Relaxed crystal structures

CdSn4Te5 (I4/m), relaxed in r2SCAN+rVV10:
{"group": "I4/m", "cell": {"a": 9.901, "c": 6.285}, "sites": [["Cd", "2a", 0, 0, 0], ["Sn", "8h", 0.2015, 0.4002, 0], ["Te", "2b", 0, 0, 0.5], ["Te", "8h", 0.2932, 0.0963, 0]]}

Pb4CdTe5 (I4/m), relaxed in r2SCAN+rVV10:
{"group": "I4/m", "cell": {"a": 10.103, "c": 6.436}, "sites": [["Cd", "2a", 0, 0, 0], ["Pb", "8h", 0.2009, 0.403, 0], ["Te", "2b", 0, 0, 0.5], ["Te", "8h", 0.2858, 0.0964, 0]]}

CdSn4Te5 (R-3m), relaxed in r2SCAN+rVV10:
{"group": "R-3m", "cell": {"a": 4.454, "c": 53.84}, "sites": [["Cd", "3a", 0, 0, 0], ["Sn", "6c", 0, 0, 0.3981], ["Sn", "6c", 0, 0, 0.2007], ["Te", "6c", 0, 0, 0.3027], ["Te", "6c", 0, 0, 0.0986], ["Te", "3b", 0, 0, 0.5]]}

Pb4BiMn5Te10 (C2/m), relaxed in r2SCAN+rVV10:
{"group": "C2/m", "cell": {"a": 7.514, "b": 21.357, "c": 7.615, "beta": 108.89}, "sites": [["Mn", "2a", 0, 0, 0], ["Mn", "4g", 0, 0.2007, 0], ["Mn", "4g", 0, 0.3998, 0], ["Bi", "2d", 0, 0.5, 0.5], ["Pb", "4h", 0, 0.1009, 0.5], ["Pb", "4h", 0, 0.3002, 0.5], ["Te", "4i", 0.7316, 0, 0.2197], ["Te", "8j", 0.7384, 0.1999, 0.2148], ["Te", "8j", 0.7362, 0.4012, 0.214]]}

LaMo6Te8 (R-3), relaxed in r2SCAN:
{"group": "R-3", "cell": {"a": 10.179, "c": 12.858}, "sites": [["La", "3a", 0, 0, 0], ["Mo", "18f", 0.0114, 0.158, 0.4136], ["Te", "18f", 0.3344, 0.3029, 0.4153], ["Te", "6c", 0, 0, 0.242]]}

AgPb3BiTe5 (Cm), relaxed in r2SCAN+rVV10:
{"group": "Cm", "cell": {"a": 14.146, "b": 6.373, "c": 10.079, "beta": 134.93}, "sites": [["Ag", "2a", 0, 0, 0], ["Bi", "2a", 0.194, 0, 0.7907], ["Pb", "2a", 0.7971, 0, 0.2111], ["Pb", "2a", 0.5845, 0, 0.3903], ["Pb", "2a", 0.4089, 0, 0.6137], ["Te", "2a", 0.4917, 0, -0.0011], ["Te", "2a", 0.2816, 0, 0.1881], ["Te", "2a", 0.7187, 0, 0.8178], ["Te", "2a", 0.9055, 0, 0.6184], ["Te", "2a", 0.0986, 0, 0.4036]]}

CdSn4Te5 (Immm), relaxed in r2SCAN+rVV10:
{"group": "Immm", "cell": {"a": 4.441, "b": 22.065, "c": 6.288}, "sites": [["Cd", "2a", 0, 0, 0], ["Sn", "4g", 0, 0.1987, 0], ["Sn", "4g", 0, 0.4013, 0], ["Te", "2c", 0.5, 0.5, 0], ["Te", "4h", 0, 0.2003, 0.5], ["Te", "4h", 0, 0.405, 0.5]]}

ScCr5Te9 (P-3), relaxed in r2SCAN+rVV10:
{"group": "P-3", "cell": {"a": 6.92, "c": 18.937}, "sites": [["Sc", "2d", "1/3", "2/3", 0.1692], ["Cr", "1a", 0, 0, 0], ["Cr", "1b", 0, 0, 0.5], ["Cr", "2d", "1/3", "2/3", 0.9984], ["Cr", "2c", 0, 0, 0.3339], ["Cr", "2d", "1/3", "2/3", 0.3412], ["Cr", "2d", "1/3", "2/3", 0.6602], ["Te", "6g", 0.3316, 0.0023, 0.0791], ["Te", "6g", 0.3391, 0.3351, 0.2594], ["Te", "6g", 0.331, 0.0012, 0.4172]]}

MgCr9Te10 (P-3m1), relaxed in r2SCAN:
{"group": "P-3m1", "cell": {"a": 4.137, "c": 32.367}, "sites": [["Mg", "1a", 0, 0, 0], ["Cr", "2c", 0, 0, 0.1027], ["Cr", "2c", 0, 0, 0.2024], ["Cr", "2c", 0, 0, 0.3015], ["Cr", "2c", 0, 0, 0.4008], ["Cr", "1b", 0, 0, 0.5], ["Te", "2d", "1/3", "2/3", 0.0536], ["Te", "2d", "1/3", "2/3", 0.8472], ["Te", "2d", "1/3", "2/3", 0.252], ["Te", "2d", "1/3", "2/3", 0.6488], ["Te", "2d", "1/3", "2/3", 0.4503]]}

MgMn2Cr2Te5 (P63/mmc), relaxed in r2SCAN:
{"group": "P6_3/mmc", "cell": {"a": 4.138, "c": 32.841}, "sites": [["Mg", "2a", 0, 0, 0], ["Cr", "4e", 0, 0, 0.1023], ["Mn", "4e", 0, 0, 0.1999], ["Te", "4f", "1/3", "2/3", 0.0529], ["Te", "4f", "1/3", "2/3", 0.8505], ["Te", "2c", "1/3", "2/3", 0.25]]}

ScCr6Te8 (P-3m1), relaxed in r2SCAN+rVV10:
{"group": "P-3m1", "cell": {"a": 8.12, "c": 6.465}, "sites": [["Sc", "1a", 0, 0, 0], ["Cr", "3e", 0.5, 0, 0], ["Cr", "3f", 0.5, 0, 0.5], ["Te", "2d", "1/3", "2/3", 0.748], ["Te", "6i", 0.1696, 0.8304, 0.2511]]}

MgMnCr5Te8 (C2/m), relaxed in r2SCAN:
{"group": "C2/m", "cell": {"a": 14.276, "b": 8.173, "c": 6.439, "beta": 90.14}, "sites": [["Mg", "2a", 0, 0, 0], ["Mn", "2d", 0, 0.5, 0.5], ["Cr", "2b", 0, 0.5, 0], ["Cr", "4e", 0.25, 0.25, 0], ["Cr", "4f", 0.25, 0.25, 0.5], ["Te", "4i", 0.6688, 0, 0.7529], ["Te", "4i", 0.8292, 0, 0.2504], ["Te", "8j", 0.086, 0.255, 0.2443]]}

InCr6Te8 (P-3m1), relaxed in r2SCAN:
{"group": "P-3m1", "cell": {"a": 8.286, "c": 6.449}, "sites": [["In", "1a", 0, 0, 0], ["Cr", "3e", 0.5, 0, 0], ["Cr", "3f", 0.5, 0, 0.5], ["Te", "2d", "1/3", "2/3", 0.7432], ["Te", "6i", 0.1743, 0.8257, 0.2457]]}

ScCr5Te9 (P6322), relaxed in r2SCAN+rVV10:
{"group": "P6_322", "cell": {"a": 6.861, "c": 18.866}, "sites": [["Sc", "2b", 0, 0, 0.25], ["Cr", "4e", 0, 0, 0.0841], ["Cr", "2c", "1/3", "2/3", 0.25], ["Cr", "4f", "1/3", "2/3", 0.5781], ["Te", "6g", 0.3251, 0, 0], ["Te", "12i", 0.3421, 0.3384, 0.1624]]}
